Relaxed point defects in Ta2AlC (P63/mmc)

Each is one defect in a periodic cell, named by the atoms that it adds and removes. Nearby atoms may have rearranged, and its site needn't be the most stable one. Unless it was free, the lattice is the bulk crystal's, which may come from another functional.

One interstitial H atom (Al6C6HTa12), relaxed in r2SCAN with the lattice free:
25
Lattice="-4.6325 -2.6745 0 9.2649 0 0 0 0 13.8489" pbc="T T T"
Ta -1.524 -0.881 1.244
Ta 1.566 -0.877 1.244
Ta 4.657 -0.881 1.244
Al -3.066 -1.771 3.46
Al 0.022 -1.771 3.46
Al 3.111 -1.771 3.46
Ta -1.524 -0.881 5.677
Ta 1.566 -0.877 5.677
Ta 4.657 -0.881 5.677
C -4.596 -2.655 6.929
C -1.536 -2.655 6.929
C 6.199 -0.004 6.929
Ta -3.066 -1.771 8.244
Ta 0.022 -1.771 8.158
Ta 3.111 -1.771 8.158
H -3.066 -1.771 10.385
Al 1.566 -1.139 10.385
Al -1.297 -0.75 10.385
Al 4.43 -0.75 10.385
Ta -3.066 -1.771 12.526
Ta 0.022 -1.771 12.611
Ta 3.111 -1.771 12.611
C -4.596 -2.655 13.84
C -1.536 -2.655 13.84
C 6.199 -0.004 13.84
